Relaxed crystal structures

Ba4Ru3O10 (Cmce), relaxed in r2SCAN:
{"group": "Cmce", "cell": {"a": 5.78, "b": 13.27, "c": 13.106}, "sites": [["Ba", "8f", 0, 0.0352, 0.3619], ["Ba", "8f", 0, 0.2385, 0.1112], ["Ru", "4a", 0, 0, 0], ["Ru", "8f", 0, 0.124, 0.8509], ["O", "8e", 0.25, 0.3777, 0.25], ["O", "8f", 0, 0.0338, 0.1533], ["O", "8f", 0, 0.2319, 0.3535], ["O", "16g", 0.2295, 0.1115, 0.9638]]}

BaPtO3 (P63/mmc), relaxed in r2SCAN:
{"group": "P6_3/mmc", "cell": {"a": 5.675, "c": 5.491}, "sites": [["Ba", "2d", "1/3", "2/3", 0.75], ["Pt", "2a", 0, 0, 0], ["O", "6h", 0.1526, 0.3052, 0.25]]}

BaPtO3 (P63cm), relaxed in r2SCAN:
{"group": "P6_3cm", "cell": {"a": 9.802, "c": 5.587}, "sites": [["Ba", "6c", 0.3342, 0, 0], ["Pt", "2a", 0, 0, 0.1217], ["Pt", "4b", "1/3", "2/3", 0.3719], ["O", "6c", 0.1513, 0, 0.3703], ["O", "12d", 0.1827, 0.5154, 0.6235]]}

BaPtO3 (Pnma), relaxed in r2SCAN:
{"group": "Pnma", "cell": {"a": 5.589, "b": 5.73, "c": 9.67}, "sites": [["Ba", "4c", 0.7507, 0.25, 0.5849], ["Pt", "4c", 0.1249, 0.25, 0.2502], ["O", "4c", 0.3767, 0.25, 0.4032], ["O", "8d", 0.3762, 0.4736, 0.1735]]}

BaPdO2 (Pnma), relaxed in r2SCAN:
{"group": "Pnma", "cell": {"a": 5.688, "b": 6.019, "c": 8.783}, "sites": [["Ba", "4c", 0.817, 0.25, 0.5977], ["Pd", "4c", 0.095, 0.25, 0.247], ["O", "8d", 0.3475, 0.4716, 0.1815]]}

BaB2O4 (I422), relaxed in r2SCAN:
{"group": "I422", "cell": {"a": 6.231, "c": 5.842}, "sites": [["Ba", "2a", 0, 0, 0], ["B", "4d", 0, 0.5, 0.25], ["O", "8j", 0.1429, 0.6429, 0.25]]}

BaIrO3 (Pnma), relaxed in r2SCAN:
{"group": "Pnma", "cell": {"a": 5.161, "b": 5.794, "c": 9.926}, "sites": [["Ba", "4c", 0.2471, 0.25, 0.0844], ["Ir", "4c", 0.0905, 0.25, 0.7498], ["O", "4c", 0.3423, 0.25, 0.5925], ["O", "8d", 0.1584, 0.5174, 0.3294]]}

BaPtO3 (Pbca), relaxed in r2SCAN:
{"group": "Pbca", "cell": {"a": 11.242, "b": 9.859, "c": 5.589}, "sites": [["Ba", "8c", 0.1277, 0.5826, 0.7491], ["Pt", "8c", 0.1203, 0.2499, 0.1249], ["O", "8c", 0.1204, 0.4001, 0.3761], ["O", "8c", 0.2345, 0.1753, 0.3765], ["O", "8c", 0.0064, 0.1745, 0.3765]]}
